Relaxed point defects in Al4AsSb3 (Pmn21)

Each is one defect in a periodic cell, named by the atoms that it adds and removes. Nearby atoms may have rearranged, and its site needn't be the most stable one. Unless it was free, the lattice is the bulk crystal's, which may come from another functional.

One interstitial H atom (Al24As6HSb18, charge +1), loosely relaxed in r2SCAN+rVV10:
49
Lattice="0 7.3603 -7.0095 8.5057 0 -7.0095 -8.5057 -7.3603 -7.0095" pbc="T T T"
As 0.003 1.286 -18.421
Al 2.051 2.45 -17.725
Al 0.019 -1.036 -17.618
Sb 2.409 2.586 -15.062
Sb 0.038 -1.197 -14.952
As -4.249 -1.259 -14.932
H 0.772 2.348 -14.5
Al -2.224 -2.38 -14.091
Al 2.249 -2.415 -14.087
Al -4.314 1.051 -14.108
Al 6.277 4.97 -14.072
Al 4.268 0.974 -14.008
Al -0.031 -6.092 -13.89
Al -0.275 1.126 -13.78
Sb -4.248 -6.142 -11.416
Sb -6.38 -2.407 -11.431
Sb -2.102 -2.399 -11.429
Sb 2.133 -2.368 -11.438
Sb -4.23 1.201 -11.45
Sb 4.27 1.221 -11.377
As -0.002 1.275 -11.368
Sb 2.122 4.962 -11.415
Sb 6.407 4.964 -11.417
Al -6.482 -4.93 -10.591
Al -2.019 -4.926 -10.602
Al 0.003 -1.061 -10.568
Al -2.033 2.435 -10.572
Al 2.036 2.442 -10.583
Al 6.514 2.444 -10.571
Al -4.244 -1.242 -10.4
Al 4.272 -1.232 -10.365
Al 4.269 6.125 -10.39
Sb -6.403 -4.929 -7.925
Sb -2.215 -4.913 -7.938
As -4.239 -1.285 -7.928
Sb 0.001 -1.202 -7.911
As 4.302 -1.185 -7.901
Sb -2.199 2.431 -7.912
Sb 2.101 2.443 -7.92
Sb 6.361 2.465 -7.915
Sb 0.001 6.173 -7.912
Al 4.239 1.129 -7.072
Al 2.227 4.965 -7.084
Al -2.23 -2.407 -7.05
Al 2.285 -2.276 -7.049
Al -0.035 1.263 -6.881
Sb -2.105 -2.403 -4.396
As 0.003 1.277 -4.413
Al 0.007 -1.034 -3.565

One interstitial H atom (Al24As6HSb18, charge -1), loosely relaxed in r2SCAN+rVV10:
49
Lattice="0 7.3603 -7.0095 8.5057 0 -7.0095 -8.5057 -7.3603 -7.0095" pbc="T T T"
As 0.021 1.26 -18.384
Al 0.032 -1.05 -17.475
Al 2.034 2.438 -17.547
As -4.238 -1.339 -14.903
Sb 2.118 2.442 -14.877
Sb 0.186 -1.332 -14.824
Al -2.154 -2.4 -14.093
Al -4.263 1.002 -14.135
Al 4.25 1.117 -14.06
Al 6.274 4.962 -14.036
Al 0.002 -6.117 -13.851
Al 2.683 -2.61 -13.897
Al 0.014 1.156 -13.87
Sb -4.251 1.257 -11.467
Sb -4.24 -6.154 -11.39
Sb -6.392 -2.408 -11.425
Sb -2.093 -2.407 -11.425
Sb 4.265 1.192 -11.385
As -0.009 1.26 -11.382
Sb 2.124 4.944 -11.399
Sb 6.433 4.954 -11.372
Sb 2.092 -2.378 -11.311
Al -6.479 -4.931 -10.584
Al -2.002 -4.93 -10.568
Al -2.018 2.433 -10.552
Al 2.021 2.41 -10.567
Al -4.239 -1.203 -10.47
Al -0.026 -1.039 -10.457
Al 6.497 2.414 -10.55
Al 4.27 6.099 -10.363
Al 4.259 -1.257 -10.296
As -4.246 -1.115 -8.031
Sb -6.375 -4.995 -7.935
Sb -2.12 -5.023 -7.92
Sb -2.129 2.448 -7.884
Sb 2.105 2.374 -7.899
Sb 6.374 2.408 -7.883
Sb 0.004 6.159 -7.884
Sb -0.191 -1.317 -7.811
As 4.232 -1.265 -7.833
Al 2.14 -2.371 -7.066
Al 2.219 4.904 -7.069
Al 4.243 1.065 -7.046
Al -2.692 -2.628 -6.896
Al -0.039 1.168 -6.882
H -4.265 -3.286 -6.297
As 0.007 1.279 -4.405
Sb -2.092 -2.385 -4.32
Al 0.033 -1.027 -3.539

One interstitial H atom (Al24As6HSb18, atomic moments summing to 0.4 μB), loosely relaxed in r2SCAN+rVV10:
49
Lattice="0 7.3603 -7.0095 8.5057 0 -7.0095 -8.5057 -7.3603 -7.0095" pbc="T T T"
As -0.017 1.247 -18.472
Al 2.028 2.357 -17.695
Al 0.034 -1.048 -17.573
Sb 2.084 1.831 -15.13
As -4.232 -1.275 -14.919
Sb 0.014 -1.264 -14.908
H 2.569 3.685 -14.515
Al -2.227 -2.433 -14.082
Al 2.274 -2.422 -14.061
Al -4.249 1.042 -14.105
Al 4.317 0.953 -14.084
Al 6.296 4.97 -14.063
Al -0.018 -6.104 -13.92
Al -0.079 1.162 -13.841
Sb -4.242 -6.149 -11.413
Sb -6.366 -2.414 -11.418
Sb -2.089 -2.419 -11.422
Sb 2.151 -2.432 -11.386
Sb -4.213 1.177 -11.448
Sb 4.266 1.212 -11.436
As 0.01 1.258 -11.39
Sb 2.136 4.972 -11.392
Sb 6.421 4.951 -11.408
Al -6.474 -4.938 -10.575
Al -2 -4.945 -10.596
Al 0.025 -1.071 -10.576
Al -2.013 2.413 -10.563
Al 2.039 2.43 -10.606
Al 6.499 2.419 -10.596
Al -4.224 -1.261 -10.369
Al 4.291 -1.23 -10.386
Al 4.285 6.117 -10.374
Sb -2.122 -4.986 -7.935
Sb -6.361 -4.942 -7.907
As -4.164 -1.348 -7.897
Sb 0.024 -1.212 -7.916
As 4.361 -1.152 -7.923
Sb -2.159 2.438 -7.906
Sb 2.135 2.434 -7.932
Sb 6.376 2.439 -7.942
Sb 0.02 6.16 -7.911
Al -2.162 -2.482 -7.056
Al 4.277 1.133 -7.073
Al 2.246 4.955 -7.077
Al 2.337 -2.154 -7.008
Al -0.01 1.256 -6.892
Sb -2.083 -2.424 -4.398
As 0.014 1.266 -4.415
Al 0.016 -1.045 -3.556
